Relaxed structures: P63/mmc BN(0001) on Fm-3m PbS(100)

14 cells of BN(0001) on 4 of PbS(100), with [1-100] along [011]; the film is strained by −3.0% and −4.0% in the plane and −1.9% along its normal. The learned potential PET-MAD placed the film on the substrate, for up to three pairs of terminations. DFT then relaxed up to 6 Å on each side of the interface, with the rest of the substrate held and the rest of the film rigid, and the same atoms of each slab alone.

The strained slab of P63/mmc BN(0001) alone (84 B and 84 N atoms), relaxed in r2SCAN+rVV10:
168
Lattice="4.2033 0 0 0 16.8133 0 0 0 32" pbc="T T F"
N 0.39 11.126 6.862
B 1.8 11.131 6.906
N 2.491 12.382 6.854
B 3.902 12.377 6.898
N 2.491 9.895 7.113
B 3.902 9.905 7.143
N 0.389 13.616 7.088
B 1.8 13.606 7.118
N 0.389 8.715 7.532
B 1.801 8.721 7.546
N 2.491 14.802 7.49
B 3.902 14.796 7.504
N 2.491 7.564 8.024
B 3.903 7.565 8.026
N 0.389 15.958 7.97
B 1.801 15.957 7.973
B 3.903 0.304 8.441
N 2.492 0.301 8.451
N 0.39 6.409 8.507
B 1.802 6.404 8.494
N 0.391 1.489 8.849
B 1.802 1.496 8.824
N 2.492 5.216 8.892
B 3.904 5.209 8.864
B 3.904 2.725 9.048
N 2.493 2.722 9.081
N 0.391 3.978 9.098
B 1.802 3.975 9.063
N 3.936 11.181 10.34
N 1.835 12.437 10.336
B 2.526 11.187 10.388
B 0.424 12.431 10.384
N 1.835 9.961 10.624
B 2.525 13.651 10.638
N 3.936 13.659 10.612
B 0.424 9.969 10.651
B 2.525 8.8 11.087
N 3.936 8.798 11.081
B 0.423 14.824 11.065
N 1.834 14.826 11.059
B 2.525 15.978 11.542
B 0.423 7.65 11.571
N 1.834 7.656 11.585
N 3.936 15.971 11.554
B 0.423 0.339 11.963
N 1.834 0.33 11.986
B 2.524 6.476 11.995
N 3.934 6.486 12.019
B 2.524 1.548 12.263
N 3.934 1.542 12.287
B 0.421 5.266 12.288
N 1.831 5.271 12.313
B 0.421 2.784 12.418
N 1.83 2.782 12.437
B 2.523 4.029 12.428
N 3.932 4.03 12.447
N 0.407 0.443 15.46
B 1.804 0.443 15.461
N 2.509 1.644 15.46
B 3.906 1.644 15.461
N 0.407 2.845 15.46
B 1.804 2.845 15.461
N 2.509 4.046 15.46
B 3.906 4.046 15.461
N 0.407 5.247 15.46
B 1.804 5.247 15.461
N 2.509 6.448 15.46
B 3.906 6.448 15.461
N 0.407 7.649 15.46
B 1.804 7.649 15.461
N 2.509 8.85 15.46
B 3.906 8.85 15.461
N 0.407 10.05 15.46
B 1.804 10.051 15.461
N 2.509 11.252 15.46
B 3.906 11.252 15.461
N 0.407 12.452 15.46
B 1.804 12.453 15.461
N 2.509 13.653 15.46
B 3.906 13.654 15.461
N 0.407 14.854 15.46
B 1.804 14.855 15.461
N 2.509 16.055 15.46
B 3.906 16.056 15.461
B 0.405 0.445 18.634
N 1.802 0.445 18.633
B 2.506 1.646 18.634
N 3.904 1.646 18.633
B 0.405 2.847 18.634
N 1.802 2.846 18.633
B 2.506 4.048 18.634
N 3.904 4.047 18.633
B 0.405 5.249 18.634
N 1.802 5.248 18.633
B 2.506 6.449 18.634
N 3.904 6.449 18.633
B 0.405 7.651 18.634
N 1.802 7.65 18.633
B 2.506 8.851 18.634
N 3.904 8.851 18.633
B 0.405 10.052 18.634
N 1.802 10.052 18.633
B 2.506 11.253 18.634
N 3.904 11.253 18.633
B 0.405 12.454 18.634
N 1.802 12.454 18.633
B 2.506 13.655 18.634
N 3.904 13.655 18.633
B 0.405 14.856 18.634
N 1.802 14.856 18.633
B 2.506 16.057 18.634
N 3.904 16.057 18.633
N 0.407 0.413 21.884
B 1.804 0.414 21.884
N 2.509 1.614 21.884
B 3.906 1.615 21.884
N 0.407 2.815 21.884
B 1.804 2.815 21.884
N 2.509 4.016 21.884
B 3.906 4.016 21.884
N 0.407 5.217 21.884
B 1.804 5.217 21.884
N 2.509 6.418 21.884
B 3.906 6.418 21.884
N 0.407 7.619 21.884
B 1.804 7.619 21.884
N 2.509 8.82 21.884
B 3.906 8.82 21.884
N 0.407 10.021 21.884
B 1.804 10.021 21.884
N 2.509 11.222 21.884
B 3.906 11.222 21.884
N 0.407 12.423 21.884
B 1.804 12.423 21.884
N 2.509 13.624 21.884
B 3.906 13.624 21.884
N 0.407 14.825 21.884
B 1.804 14.825 21.884
N 2.509 16.026 21.884
B 3.906 16.026 21.884
B 0.404 0.442 25.164
N 1.801 0.442 25.159
B 2.505 1.643 25.164
N 3.902 1.643 25.159
B 0.404 2.844 25.164
N 1.801 2.844 25.159
B 2.505 4.045 25.164
N 3.902 4.045 25.159
B 0.404 5.246 25.164
N 1.801 5.246 25.159
B 2.505 6.447 25.164
N 3.902 6.447 25.159
B 0.404 7.648 25.164
N 1.801 7.648 25.159
B 2.505 8.849 25.164
N 3.902 8.849 25.159
B 0.404 10.05 25.164
N 1.801 10.05 25.159
B 2.505 11.251 25.164
N 3.902 11.251 25.159
B 0.404 12.452 25.164
N 1.801 12.451 25.159
B 2.505 13.652 25.164
N 3.902 13.652 25.159
B 0.404 14.854 25.164
N 1.801 14.853 25.159
B 2.505 16.054 25.164
N 3.902 16.054 25.159
